Relaxed point defects in Pd25In4Mo3 (Pm-3m)

Each is one defect in a periodic cell, named by the atoms that it adds and removes. Nearby atoms may have rearranged, and its site needn't be the most stable one. Unless it was free, the lattice is the bulk crystal's, which may come from another functional.

One interstitial C atom (CIn8Mo6Pd50, net moment 1.7 μB), relaxed in r2SCAN with the lattice free:
65
Lattice="-7.8992 -7.9012 0 -7.8992 0 -7.9549 -15.7984 -15.8023 -15.9099" pbc="T T T"
Pd -27.646 -21.72 -21.864
Pd -25.697 -19.755 -21.832
Pd -23.695 -17.802 -21.793
Pd -25.693 -21.723 -19.877
Mo -23.695 -19.755 -19.87
In -23.695 -15.801 -19.876
Pd -21.695 -13.844 -19.9
Pd -23.695 -17.829 -17.946
Pd -21.673 -15.81 -17.939
Pd -17.818 -15.8 -17.939
Pd -19.75 -13.822 -17.909
Pd -17.791 -11.854 -17.911
In -23.695 -19.755 -15.915
Pd -21.665 -17.825 -15.923
Pd -17.819 -17.813 -15.882
Pd -23.695 -15.808 -15.914
In -19.746 -15.805 -15.907
Pd -21.672 -13.796 -15.882
Pd -17.826 -13.784 -15.923
Pd -21.673 -19.755 -13.923
Pd -19.746 -17.79 -13.91
Pd -21.668 -15.797 -13.878
Pd -17.823 -15.812 -13.878
Pd -19.745 -13.819 -13.91
Pd -15.796 -13.841 -13.926
Pd -17.819 -11.854 -13.923
Pd -15.796 -9.867 -13.926
Mo -15.796 -11.854 -12.271
Pd -17.794 -17.787 -11.922
Mo -19.746 -15.805 -11.933
Pd -17.797 -13.844 -11.945
In -11.851 -11.854 -11.925
Pd -13.795 -9.864 -11.945
In -15.796 -7.907 -11.921
Pd -13.798 -5.921 -11.922
In -11.842 -3.953 -11.925
C -15.796 -11.854 -10.361
Pd -11.851 -9.886 -9.954
Pd -13.774 -7.898 -9.984
Pd -9.919 -7.908 -9.984
Pd -11.842 -5.92 -9.954
Pd -15.796 -13.838 -9.901
Pd -13.772 -11.854 -9.925
Pd -15.796 -9.87 -9.901
Pd -9.921 -3.953 -9.925
Mo -11.869 -11.854 -7.967
Pd -9.927 -9.923 -7.968
Pd -15.796 -7.9 -7.959
In -11.846 -7.903 -7.952
Pd -13.766 -5.883 -7.968
Mo -11.823 -3.953 -7.967
Pd -13.773 -9.912 -7.927
Pd -9.92 -5.895 -7.927
In -7.897 -3.953 -7.786
Pd -11.845 -9.889 -5.955
Pd -13.769 -7.91 -5.923
Pd -9.924 -7.896 -5.923
Pd -7.897 -5.906 -5.884
Pd -5.895 -3.953 -5.922
Pd -9.897 -9.864 -3.99
Mo -11.846 -7.903 -3.978
Pd -5.899 -1.985 -3.967
Pd -7.897 -5.879 -2.037
Pd -5.902 -3.953 -2.001
Pd -3.943 -1.985 -1.999
